Relaxed structures: amorphous SiO2/HfO2 with an oxide layer of 75% Ta and 25% C

Each slab has the added oxide between SiO2 below and HfO2 above. Learned potentials melted, quenched and relaxed it. DFT then relaxed only its middle, for up to 12 steps.

A slab (C2Hf24O115Si24Ta6), relaxed in r2SCAN:
171
Lattice="10.5 0 0 0 10.5 0 0 0 30" pbc="T T F"
O 3.003 5.303 5.245
O 2.218 7.992 5.278
O 0.328 6.162 5.478
O 0.389 10.054 5.515
O 3.007 0.001 5.807
O 3.948 2.685 5.798
Si 1.937 6.441 5.783
O 8.006 0.011 5.936
O 5.602 4.932 6.025
O 9.13 8.247 6.004
Si 1.809 9.397 6.04
Si 4.059 4.326 6.09
O 8.254 5.712 6.242
Si 9.46 9.825 6.299
Si 9.542 6.713 6.356
Si 3.913 1.186 6.517
O 5.473 0.71 6.673
Si 6.841 5.403 7.022
Si 6.946 0.243 7.179
O 2.064 6.485 7.408
O 3.537 4.511 7.571
O 1.465 8.93 7.603
O 6.519 6.773 7.845
O 9.767 10.467 7.789
O 10.076 6.903 7.882
O 3.166 1.264 7.963
O 6.835 9.361 8.049
O 7.665 1.368 8.13
O 7.048 4.171 8.077
Si 1.074 7.456 8.243
Si 9.141 1.09 8.805
Si 6.793 7.977 8.904
O 10.055 2.446 9.04
Si 3.54 4.149 9.127
Si 2.807 0.51 9.405
O 2.185 3.264 9.421
O 3.633 9.614 9.353
O 4.944 3.429 9.482
Si 6.507 3.92 9.631
O 0.376 4.971 9.708
O 8.189 7.833 9.725
Si 0.615 3.387 9.828
O 1.167 7.419 9.845
O 3.537 5.558 9.937
O 1.27 0.088 10.018
O 5.612 8.047 9.983
O 9.128 0.424 10.265
O 6.52 5.429 10.29
O 3.53 1.391 10.556
Si 4.425 8.928 10.585
O 7.259 3.015 10.733
Si 0.719 6.141 10.777
Si 10.428 10.264 10.967
Si 8.749 7.59 11.227
O 3.431 7.918 11.343
O 0.416 3.063 11.393
Si 3.471 6.302 11.373
O 9.799 6.385 11.495
O 9.782 8.866 11.514
O 4.984 10.037 11.628
O 1.941 5.888 11.848
Si 4.414 1.044 11.866
Si 6.433 5.796 11.861
O 7.419 7.117 12.096
O 5.571 2.054 12.249
O 4.826 5.98 12.235
O 0.208 0.633 12.355
Si 7.029 2.882 12.539
Si 10.208 2.234 12.557
O 8.642 2.366 12.684
O 6.911 4.543 12.768
O 3.204 0.95 12.995
O 0.68 2.459 13.859
Ta 1.739 0.865 14.13
O 6.812 2.516 14.278
O 1.231 9.55 14.348
O 7.005 6.947 14.894
C 6.685 5.88 15.241
O 9.623 7.95 15.47
O 2.846 1.005 15.632
O 3.908 6.913 15.624
O 6.309 4.87 15.65
O 0.144 0.855 15.786
C 2.892 6.511 16.002
Ta 0.217 9.412 15.996
Hf 6.604 2.449 16.155
O 4.632 3.078 16.292
O 1.872 6.104 16.383
O 8.711 2.855 16.474
O 1.595 3.314 16.5
O 5.856 0.608 16.553
Ta 8.221 7.835 16.82
Ta 3.126 2.296 17.022
Ta 10.397 2.351 17.047
O 8.531 5.976 16.963
O 6.459 8.582 17.087
O 9.052 9.684 17.121
O 1.551 9.084 17.194
O 1.54 1.434 18.111
Ta 5.614 10.068 18.119
O 6.48 3.357 18.331
O 3.946 0.961 18.449
O 0.051 3.85 18.504
O 9.639 1.458 18.57
O 7.023 0.841 18.746
O 3.466 3.544 18.68
O 8.684 7.825 18.69
Hf 8.998 5.302 18.834
O 3.597 6.06 18.759
O 0.299 6.331 18.898
O 4.018 9 18.88
O 7.004 5.881 19.044
Hf 2.124 10.109 18.973
Hf 5.305 4.823 19.078
Hf 1.828 4.941 19.138
O 0.144 9.641 19.328
Hf 8.688 10.106 19.266
O 6.594 9.157 19.584
Hf 6.949 2.318 20.177
Hf 10.339 2.464 20.242
O 8.668 3.608 20.177
Hf 3.576 7.455 20.249
Hf 3.604 2.206 20.337
Hf 0.048 7.833 20.344
Hf 7.266 7.462 20.365
O 1.98 8.634 20.442
O 1.672 3.462 20.481
O 5.299 3.646 20.626
O 2.072 0.872 20.689
O 8.967 6.244 20.744
O 5.346 6.505 20.745
O 5.296 1.099 20.778
O 8.77 1.069 20.801
O 2.004 6.135 20.771
O 8.829 8.828 20.898
O 0.111 2.169 22.429
O 3.613 2.167 22.432
O 7.11 2.167 22.428
O 0.119 7.415 22.413
O 3.613 7.414 22.415
O 7.116 7.418 22.414
O 0.115 4.887 22.613
O 3.616 4.885 22.615
O 7.114 4.888 22.607
O 0.116 10.141 22.617
O 3.614 10.139 22.619
O 7.113 10.141 22.623
Hf 1.865 0.755 22.911
Hf 5.364 0.756 22.915
Hf 8.865 0.756 22.912
Hf 1.866 6.002 22.895
Hf 5.365 6.004 22.894
Hf 8.865 6.005 22.893
Hf 0.113 3.421 24.011
Hf 3.615 3.42 24.013
Hf 7.114 3.423 24.008
Hf 0.116 8.664 24
Hf 3.614 8.663 24.003
Hf 7.115 8.665 24.004
O 1.86 2.122 24.385
O 5.366 2.125 24.388
O 8.862 2.127 24.384
O 1.865 4.565 24.429
O 5.366 4.569 24.429
O 8.861 4.571 24.427
O 1.864 7.366 24.371
O 5.368 7.371 24.366
O 8.867 7.372 24.366
O 1.864 9.808 24.432
O 5.361 9.812 24.438
O 8.867 9.813 24.433

A slab (C2Hf24O115Si24Ta6), relaxed in r2SCAN:
171
Lattice="10.5 0 0 0 10.5 0 0 0 30" pbc="T T F"
O 0.218 3.483 5.349
O 7.656 1.917 5.423
O 2.867 2.865 5.388
O 5.545 3.432 5.354
O 0.972 0.906 5.486
O 0.403 8.743 5.543
O 8.999 10.304 5.542
O 10.279 6.094 5.66
O 8.203 4.44 5.759
Si 1.363 2.436 5.876
Si 7.058 3.302 5.971
Si 9.795 4.607 6.11
O 2.228 7.192 6.072
Si 0.024 10.211 6.064
Si 4.264 2.882 6.234
Si 7.805 0.562 6.288
Si 0.621 7.326 6.283
O 6.435 10.212 6.283
O 4.045 9.175 6.533
O 4.459 1.349 6.762
Si 3.308 7.849 7.081
Si 5.028 10.358 7.066
O 4.31 6.599 7.371
O 1.403 2.57 7.498
O 6.815 3.069 7.542
O 4.238 3.925 7.491
O 10.083 4.404 7.721
O 0.079 10.281 7.701
O 8.265 0.832 7.833
O 2.075 5.135 7.903
O 0.199 7.421 7.867
Si 3.682 5.298 8.125
Si 1.043 3.939 8.298
O 2.537 8.238 8.47
O 5.268 10.115 8.645
Si 9.358 0.05 8.754
Si 1.043 8.18 8.979
Si 6.512 3.189 9.078
O 8.83 9.074 9.168
O 6.392 4.764 9.397
O 5.179 2.371 9.479
O 3.797 5.685 9.71
O 1.264 3.71 9.872
O 9.851 0.876 10.001
O 7.72 2.572 9.951
O 7.776 6.809 10.01
Si 5.248 9.611 10.184
O 4.436 8.229 10.298
Si 8.05 8.345 10.402
O 0.713 8.577 10.436
Si 6.97 5.571 10.685
O 6.767 9.289 10.652
Si 4.283 6.72 10.908
Si 4.806 1.973 11.014
O 4.664 0.344 11.073
O 3.428 2.755 11.316
Si 1.866 3.208 11.318
O 5.702 6.183 11.456
Si 10.116 1.187 11.586
Si 7.622 2.887 11.555
O 7.756 4.512 11.634
O 1.024 1.904 11.674
O 8.964 8.251 11.717
O 6.075 2.463 11.932
O 3.256 6.774 12.115
Si 10.458 8.733 12.064
O 8.866 2.047 12.16
O 10.436 10.292 12.297
O 1.584 4.293 12.456
O 0.861 7.701 12.845
O 9.848 5.461 13.275
O 5.994 8.37 13.304
C 6.507 9.43 13.444
O 7.003 10.486 13.505
Si 0.593 4.534 13.742
Ta 2.61 7.233 13.868
O 3.067 8.97 14.241
O 9.593 8.834 14.376
O 7.342 2.7 14.534
Ta 9.61 6.913 14.515
O 0.162 3.249 14.581
O 1.422 5.688 14.644
C 6.214 2.642 14.848
O 3.912 6.47 14.914
O 7.821 6.668 14.873
O 5.086 2.559 15.058
O 1.405 10.403 15.723
O 0.782 7.852 15.796
O 5.065 10.076 15.863
Ta 10.187 9.62 16.122
Ta 3.205 9.758 16.112
O 9.757 6.105 16.227
O 5.964 5.036 16.288
O 8.204 9.634 16.275
Hf 10.087 2.944 16.546
O 9.768 0.946 16.731
Hf 7.762 5.682 16.727
O 8.419 3.831 16.834
Hf 4.75 6.389 16.794
Hf 1.284 6.049 16.932
O 0.972 4.181 17.031
O 6.363 7.608 16.996
O 3.249 8.136 16.981
Hf 6.511 9.497 17.158
O 3.204 0.537 17.596
O 3.139 5.46 17.566
O 10.177 9.232 18.074
O 10.333 2.35 18.648
O 8.076 6.328 18.662
O 0.429 6.434 18.736
O 5.36 5.911 18.825
O 5.218 9.874 18.823
Hf 9.237 0.655 18.863
O 4.758 2.664 19.01
O 7.811 9.43 18.982
Ta 4.002 0.964 19.252
O 7.53 1.523 19.325
Hf 9.22 7.778 19.312
Hf 3.771 4.784 19.395
O 1.961 4.004 19.807
O 2.44 1.214 20.175
O 2.789 6.29 20.323
Hf 0.799 2.451 20.394
O 7.532 4.267 20.435
Hf 6.634 6.037 20.413
Hf 6.415 2.71 20.468
Ta 1.016 5.816 20.515
Hf 6.317 9.284 20.519
O 10.03 0.799 20.713
O 7.756 7.74 20.775
O 5.225 0.723 20.901
O 10.403 7.429 20.906
O 5.223 7.743 20.895
O 5.019 4.332 20.953
O 10.366 4.28 20.989
O 1.042 2.477 22.582
O 6.291 2.476 22.58
O 1.044 5.978 22.583
O 6.293 5.978 22.582
O 1.043 9.476 22.581
O 6.293 9.476 22.582
O 3.764 2.475 22.776
O 9.015 2.474 22.776
O 3.764 5.973 22.777
O 9.015 5.973 22.777
O 3.765 9.472 22.777
O 9.014 9.474 22.777
Hf 4.878 0.724 23.064
Hf 10.128 0.724 23.064
Hf 4.878 4.223 23.065
Hf 10.13 4.223 23.065
Hf 4.879 7.723 23.067
Hf 10.129 7.725 23.066
Hf 2.292 2.472 24.165
Hf 7.542 2.472 24.166
Hf 2.292 5.972 24.168
Hf 7.543 5.972 24.167
Hf 2.293 9.471 24.167
Hf 7.543 9.472 24.166
O 0.997 0.726 24.539
O 6.246 0.727 24.538
O 0.996 4.226 24.539
O 6.247 4.226 24.537
O 0.996 7.728 24.541
O 6.246 7.726 24.541
O 3.438 0.722 24.588
O 8.688 0.722 24.588
O 3.438 4.222 24.591
O 8.688 4.222 24.59
O 3.437 7.72 24.59
O 8.687 7.722 24.589

A slab (C2Hf24O115Si24Ta6), relaxed in r2SCAN:
171
Lattice="10.5 0 0 0 10.5 0 0 0 30" pbc="T T F"
O 1.528 5.65 5.285
O 10.086 7.745 5.384
O 4.692 8.739 5.426
O 2.846 0.21 5.534
O 2.357 2.89 5.486
O 7.409 8.107 5.473
O 0.362 1.265 5.56
O 3.949 4.829 5.91
O 2.122 8.178 5.905
Si 1.901 1.433 6.048
Si 2.369 4.428 6.04
Si 0.961 7.053 5.966
O 8.904 10.155 5.954
Si 8.849 8.543 6.105
Si 3.306 9.261 6.132
O 8.444 2.309 6.186
O 6.804 4.389 6.198
Si 5.981 8.136 6.236
Si 9.491 1.085 6.406
Si 5.364 5.053 6.679
O 5.612 6.641 6.719
Si 8.04 3.655 7.009
O 9.398 4.539 7.261
O 1.598 4.3 7.495
O 0.579 6.617 7.484
O 6.166 9.104 7.544
O 1.927 1.31 7.681
O 8.875 8.168 7.679
O 3.611 9.394 7.732
O 9.86 1.13 7.993
Si 0.256 5.11 7.999
O 5.057 4.369 8.11
O 7.438 3.297 8.486
Si 4.966 9.235 8.623
Si 0.757 1.27 8.797
Si 6.145 3.921 9.246
Si 9.146 8.23 9.258
O 4.859 7.835 9.463
O 0.219 5.018 9.61
O 0.163 8.625 9.641
O 8.856 6.702 9.678
O 5.166 10.389 9.734
O 0.471 2.445 9.923
O 1.482 0.335 9.962
O 6.579 5.207 10.115
O 5.52 2.823 10.247
O 8.265 9.139 10.293
O 2.414 7.654 10.386
O 2.93 2.498 10.556
Si 9.83 5.85 10.663
Si 3.957 7.61 10.792
Si 1.575 1.704 10.895
Si 1.013 8.178 10.962
Si 4.34 2.531 11.303
Si 5.116 10.211 11.363
Si 7.232 5.688 11.515
O 4.274 6.187 11.465
O 8.755 5.112 11.623
O 0.228 6.856 11.551
O 7.087 7.295 11.706
O 4.222 8.912 11.748
Si 7.656 8.801 11.771
O 4.55 1.077 12.001
O 6.56 9.95 12.003
O 1.172 9.223 12.182
O 4.203 3.671 12.421
O 1.384 1.431 12.457
Si 4.721 5.171 12.64
O 6.341 5.088 12.726
O 8.576 8.884 13.106
Ta 1.461 10.423 13.689
O 10.351 4.189 13.928
O 4.099 5.734 13.999
O 2.771 9.331 14.473
O 10.389 9.98 14.522
Si 8.874 9.408 14.602
C 0.466 3.963 14.876
O 1.795 1.252 15.117
O 7.948 10.496 15.288
O 4.721 0.558 15.628
O 4.869 3.671 15.56
O 8.989 8.071 15.625
O 4.657 7.683 15.733
O 1.115 3.743 15.822
Ta 4.622 5.723 15.802
Ta 3.934 9.443 16.037
O 7.146 2.653 16.295
O 6.394 5.563 16.59
Ta 5.135 2.244 16.712
O 3.086 5.387 16.712
O 10.165 1.48 16.768
C 9.366 8.191 16.896
Hf 8.216 1.006 17.041
Ta 1.495 1.518 16.967
O 9.19 4.447 17.041
O 2.395 10.197 17.095
O 3.201 2.539 17.314
O 9.509 9.426 17.343
Ta 7.416 4.242 17.489
O 6.322 0.616 17.575
O 9.578 7.23 17.617
O 4.497 9.165 17.866
O 5.54 3.299 18.253
O 1.049 3.048 18.49
Hf 2.868 4.401 18.497
O 8.344 2.661 18.604
O 1.144 0.618 18.921
Hf 9.954 4.317 19.008
O 1.18 5.518 18.993
O 4.279 5.704 18.983
O 8.228 0.123 19.114
O 8.001 5.229 19.119
O 4.452 0.875 19.175
Hf 2.985 9.916 19.214
Hf 6.044 9.892 19.194
Hf 10.084 9.681 19.427
O 1.444 8.568 19.509
O 6.754 8.02 19.599
O 3.019 3.176 20.275
O 4.329 8.839 20.272
Hf 8.147 1.829 20.475
Hf 1.249 1.983 20.486
Hf 8.026 6.744 20.454
Hf 1.014 6.879 20.507
Hf 4.701 6.888 20.466
O 9.621 8.121 20.487
Hf 4.837 2.203 20.599
O 9.942 3.007 20.591
O 6.58 3.02 20.742
O 6.351 0.488 20.934
O 9.879 5.65 20.883
O 2.674 0.53 21.006
O 9.988 0.487 20.974
O 6.325 5.878 21.097
O 2.828 6.172 21.059
O 1.107 1.726 22.641
O 4.608 1.725 22.643
O 8.11 1.728 22.643
O 1.11 6.974 22.641
O 4.609 6.975 22.638
O 8.108 6.977 22.64
O 1.112 4.449 22.837
O 4.611 4.448 22.838
O 8.11 4.45 22.836
O 1.115 9.7 22.839
O 4.611 9.698 22.839
O 8.11 9.7 22.837
Hf 2.863 0.314 23.128
Hf 6.361 0.314 23.128
Hf 9.862 0.313 23.126
Hf 2.861 5.563 23.125
Hf 6.361 5.564 23.124
Hf 9.861 5.564 23.123
Hf 1.111 2.977 24.226
Hf 4.611 2.978 24.227
Hf 8.111 2.978 24.226
Hf 1.112 8.227 24.225
Hf 4.61 8.226 24.225
Hf 8.11 8.228 24.225
O 2.859 1.685 24.598
O 6.361 1.685 24.598
O 9.861 1.681 24.598
O 9.861 4.123 24.648
O 2.863 6.935 24.595
O 6.359 6.934 24.595
O 9.86 6.932 24.595
O 9.861 9.372 24.649
O 2.861 4.126 24.655
O 6.361 4.126 24.652
O 2.861 9.375 24.657
O 6.361 9.375 24.653

A slab (C2Hf24O115Si24Ta6), relaxed in r2SCAN:
171
Lattice="10.5 0 0 0 10.5 0 0 0 30" pbc="T T F"
O 2.196 9.582 5.307
O 3.457 1.497 5.446
O 4.907 9.695 5.465
O 2.229 6.995 5.592
O 3.56 4.339 5.689
O 10.252 8.343 5.822
Si 3.481 10.419 5.877
Si 1.383 8.343 6.026
O 7.583 8.795 6.077
Si 3.714 2.834 6.376
Si 2.72 5.62 6.356
Si 6.082 9.27 6.542
O 10.402 2.577 6.587
O 9.355 0.16 6.662
O 1.267 4.969 6.676
Si 9.071 9.065 6.733
O 5.261 2.635 6.896
O 6.335 0.138 7.357
Si 9.438 1.567 7.443
Si 0.986 3.529 7.351
O 5.471 8.047 7.406
O 2.467 2.821 7.473
O 3.37 10.364 7.518
O 7.912 2.169 7.596
O 3.667 6.087 7.602
O 1.453 8.596 7.632
Si 6.341 1.71 7.712
O 9.073 8.654 8.322
Si 4.519 7.212 8.415
Si 2.511 9.425 8.535
O 0.241 3.894 8.724
O 10.253 1.353 8.837
O 9.43 6.233 9.062
O 3.45 8.221 9.126
O 6.275 2.164 9.323
Si 8.707 7.589 9.534
Si 9.834 4.761 9.709
O 4.88 6.396 9.728
O 1.723 10.248 9.654
O 7.193 7.081 9.797
Si 0.61 0.858 10.086
O 8.603 3.736 10.061
Si 7.094 3.133 10.399
O 6.293 4.518 10.547
Si 6.165 6.113 10.625
O 0.338 5.075 10.943
O 9.9 0.342 11.001
O 1.531 1.882 11.003
O 9.094 8.157 10.998
O 1.79 7.815 11.213
C 2.824 8.264 11.449
O 3.869 8.742 11.674
O 7.117 2.353 11.815
O 6.014 6.506 12.166
Si 0.543 5.481 12.48
Si 9.841 0.19 12.605
Si 1.844 1.577 12.579
Si 9.415 8.012 12.59
O 9.889 6.518 12.85
O 3.069 0.641 12.895
O 10.462 9.217 12.873
O 5.742 0.428 13.075
Si 7.021 1.417 13.148
O 1.949 5.855 13.094
O 8.391 0.534 13.162
O 0.409 1.209 13.212
O 0.007 4.061 13.252
O 1.997 2.991 13.556
O 8.343 8.329 13.749
Si 5.706 6.724 13.751
Ta 4.33 9.851 13.815
O 5.472 8.335 13.89
C 0.765 3.403 14.025
O 2.773 8.537 14.081
O 4.303 6.079 14.282
O 6.939 2.279 14.513
O 6.901 6.099 14.609
Ta 2.631 6.854 14.807
O 0.514 3.143 15.195
Si 8.633 8.716 15.328
O 1.795 0.637 15.368
O 0.806 6.335 15.387
O 4.536 2.624 15.537
O 4.485 10.238 15.582
O 10.032 9.517 15.697
O 7.415 9.688 15.727
Hf 2.641 2.503 15.836
Si 6.131 2.64 15.892
O 8.695 7.366 16.181
O 6.548 4.132 16.392
Ta 7.496 5.844 16.446
O 2.229 4.34 16.515
O 9.192 4.876 16.526
O 2.92 7.313 16.597
Ta 0.686 0.1 16.734
O 6.076 7.422 16.847
Ta 0.53 5.208 16.858
Hf 5.902 9.458 16.883
O 6.371 1.547 17.098
O 9.912 1.402 17.228
O 2.031 1.683 17.529
O 1.278 9.447 18.196
O 0.881 6.368 18.293
O 7.495 5.979 18.44
O 0.372 3.828 18.526
O 7.065 9.131 18.531
O 4.407 8.691 18.569
O 4.334 6.126 18.699
Hf 2.721 7.344 18.657
O 4.42 0.82 18.787
O 7.902 3.37 18.761
Ta 9.565 2.335 18.916
O 4.388 3.288 18.916
Hf 6.001 7.242 18.99
Hf 6.158 2.025 19.14
Hf 2.789 1.99 19.314
O 8.241 1.011 19.42
O 0.491 1.243 19.709
Hf 4.388 9.907 20.249
Hf 4.27 4.774 20.268
Hf 7.819 4.804 20.254
Hf 0.672 4.933 20.285
O 2.47 5.901 20.254
Hf 7.73 9.812 20.284
Hf 0.937 9.867 20.25
O 6.061 5.853 20.538
O 9.495 5.892 20.468
O 2.538 8.521 20.507
O 2.697 0.514 20.64
O 6.077 0.565 20.58
O 9.608 9.033 20.615
O 6.156 3.337 20.746
O 9.597 3.306 20.719
O 2.491 3.415 20.727
O 6.044 8.497 20.737
O 0.821 4.497 22.392
O 4.32 4.495 22.394
O 7.822 4.497 22.393
O 0.82 9.745 22.375
O 4.317 9.744 22.374
O 7.819 9.744 22.376
O 0.822 1.974 22.583
O 4.325 1.971 22.583
O 7.824 1.973 22.584
O 0.821 7.218 22.575
O 4.322 7.219 22.577
O 7.821 7.218 22.576
Hf 2.574 3.087 22.879
Hf 6.073 3.087 22.88
Hf 9.572 3.089 22.879
Hf 2.571 8.336 22.859
Hf 6.072 8.335 22.859
Hf 9.572 8.334 22.859
Hf 0.822 0.499 23.962
Hf 4.323 0.497 23.962
Hf 7.823 0.499 23.963
Hf 0.821 5.755 23.972
Hf 4.321 5.756 23.973
Hf 7.821 5.755 23.973
O 2.569 4.463 24.348
O 6.071 4.463 24.347
O 9.57 4.463 24.348
O 2.573 9.71 24.327
O 6.07 9.71 24.326
O 9.574 9.708 24.327
O 2.573 1.649 24.399
O 6.074 1.648 24.401
O 9.573 1.647 24.401
O 2.57 6.905 24.392
O 6.071 6.905 24.394
O 9.571 6.904 24.394

A slab (C2Hf24O115Si24Ta6), relaxed in r2SCAN:
171
Lattice="10.5 0 0 0 10.5 0 0 0 30" pbc="T T F"
O 2.8 1.732 5.218
O 3.78 4.45 5.311
O 2.109 9.531 5.451
O 5.702 6.305 5.566
O 2.849 6.98 5.643
Si 3.501 2.99 6
Si 4.111 5.93 5.962
O 8.087 7.658 6.037
Si 2.239 0.499 6.149
O 0.204 7.961 6.349
Si 1.842 8.138 6.292
O 8.111 5.045 6.439
Si 7.133 6.383 6.439
O 4.866 2.257 6.491
O 0.777 1.049 6.576
O 9.102 10.183 6.554
Si 9.228 8.556 6.806
O 8.94 2.442 6.864
Si 9.775 1.052 7.163
O 2.535 3.349 7.265
O 3.264 0.193 7.43
Si 8.142 3.76 7.464
O 4.159 5.885 7.586
O 6.579 3.515 7.742
O 2.259 8.384 7.861
Si 5.511 2.351 7.965
O 6.653 6.576 7.981
O 4.837 8.443 7.995
Si 3.508 9.333 8.324
Si 5.133 6.892 8.429
O 8.918 8.432 8.397
O 6.283 1.079 8.611
O 9.939 0.973 8.783
Si 2.794 3.078 8.834
O 4.367 2.756 9.034
O 8.663 4.085 8.975
O 0.142 6.179 9.312
O 2.421 4.593 9.435
O 1.69 2.11 9.515
Si 9.537 7.417 9.541
O 3.406 9.794 9.853
O 5.408 6.441 9.994
Si 0.186 1.712 10.052
O 8.214 6.739 10.075
Si 6.534 0.865 10.236
Si 1.425 5.586 10.211
Si 8.298 3.495 10.443
O 7.454 2.124 10.606
O 10.245 8.394 10.622
O 9.821 2.919 10.744
Si 6.879 6.238 10.782
O 2.007 7.002 10.835
O 7.012 9.878 10.78
O 5.106 1.054 10.965
O 7.344 4.674 11.142
Si 4.023 10.4 11.237
O 0.401 0.671 11.272
O 1.084 4.766 11.588
Si 0.859 7.846 11.657
O 4.758 9.147 11.948
O 6.705 7.346 11.975
Si 6.373 8.935 12.014
O 2.904 0.657 12.112
Si 1.406 0.16 12.404
O 1.507 9.063 12.447
O 0.119 6.868 12.724
Si 0.703 5.389 13.038
O 9.926 4.46 13.545
O 6.862 9.474 13.451
O 9.086 2.381 13.608
C 9.983 3.15 13.721
O 0.958 0.523 13.933
O 0.772 2.782 14.062
O 1.885 5.499 14.114
C 0.851 1.561 14.728
Si 6.293 10.083 14.831
O 4.667 10.262 14.953
O 6.997 0.985 15.107
O 4.479 5.52 15.053
O 7.064 3.551 15.198
O 7.475 6.409 15.207
Ta 2.756 6.427 15.592
O 1.371 7.774 15.588
Ta 6.151 5.111 15.769
O 0.862 1.509 15.914
O 6.45 8.999 16.089
O 3.83 7.953 16.249
O 9.051 9.016 16.432
Ta 6.979 2.187 16.611
Ta 7.76 7.598 16.69
Ta 4.293 9.676 16.77
O 8.765 1.696 16.977
O 9.473 6.553 17.045
O 2.317 5.611 17.116
Hf 0.212 8.208 17.069
O 5.564 0.876 17.221
O 5.9 3.907 17.293
O 6.163 6.428 17.267
O 2.645 10.35 17.403
O 7.941 7.559 18.65
Hf 9.193 0.844 18.737
O 7.201 2.111 18.747
O 4.767 9.34 18.66
O 0.31 9.774 18.679
O 0.628 1.816 18.774
O 0.69 7.21 18.815
O 3.987 6.846 18.934
O 3.888 4.341 19.04
O 0.464 4.642 19.018
Hf 5.575 5.545 19.049
O 7.608 4.849 19.089
O 7.615 10.09 19.065
Ta 2.077 0.656 19.15
O 3.851 1.418 19.155
Hf 9.327 5.906 19.163
Hf 5.822 0.621 19.302
Hf 2.278 5.771 19.274
O 9.189 2.064 20.354
Hf 0.445 3.22 20.447
O 5.969 7.187 20.421
Hf 4.233 8.236 20.386
Hf 7.642 8.549 20.43
Hf 3.947 3.026 20.537
Hf 7.485 3.307 20.451
Hf 0.514 8.479 20.465
O 2.251 9.863 20.584
O 2.116 1.989 20.714
O 9.354 7.237 20.679
O 2.309 7.317 20.714
O 5.763 2.018 20.78
O 2.229 4.519 20.941
O 5.729 4.509 20.882
O 9.283 4.528 20.944
O 5.784 9.737 20.93
O 9.37 9.773 20.932
O 0.534 3.392 22.575
O 4.035 3.391 22.572
O 7.535 3.389 22.574
O 0.534 8.641 22.572
O 4.035 8.639 22.572
O 7.534 8.64 22.573
O 0.535 0.668 22.769
O 4.035 0.666 22.768
O 7.535 0.667 22.77
O 0.536 5.919 22.766
O 4.035 5.917 22.77
O 7.536 5.917 22.769
Hf 2.284 4.805 23.057
Hf 5.785 4.805 23.057
Hf 9.286 4.804 23.057
Hf 2.284 10.055 23.054
Hf 5.785 10.054 23.057
Hf 9.284 10.056 23.057
Hf 0.535 2.14 24.158
Hf 4.035 2.14 24.155
Hf 7.535 2.142 24.158
Hf 0.535 7.39 24.155
Hf 4.035 7.391 24.157
Hf 7.537 7.389 24.157
O 2.288 3.435 24.529
O 5.781 3.435 24.53
O 9.282 3.437 24.532
O 2.283 8.685 24.528
O 5.784 8.685 24.53
O 9.284 8.685 24.53
O 2.284 0.994 24.58
O 5.785 0.994 24.581
O 9.285 0.996 24.582
O 2.284 6.244 24.582
O 5.786 6.244 24.582
O 9.288 6.244 24.582
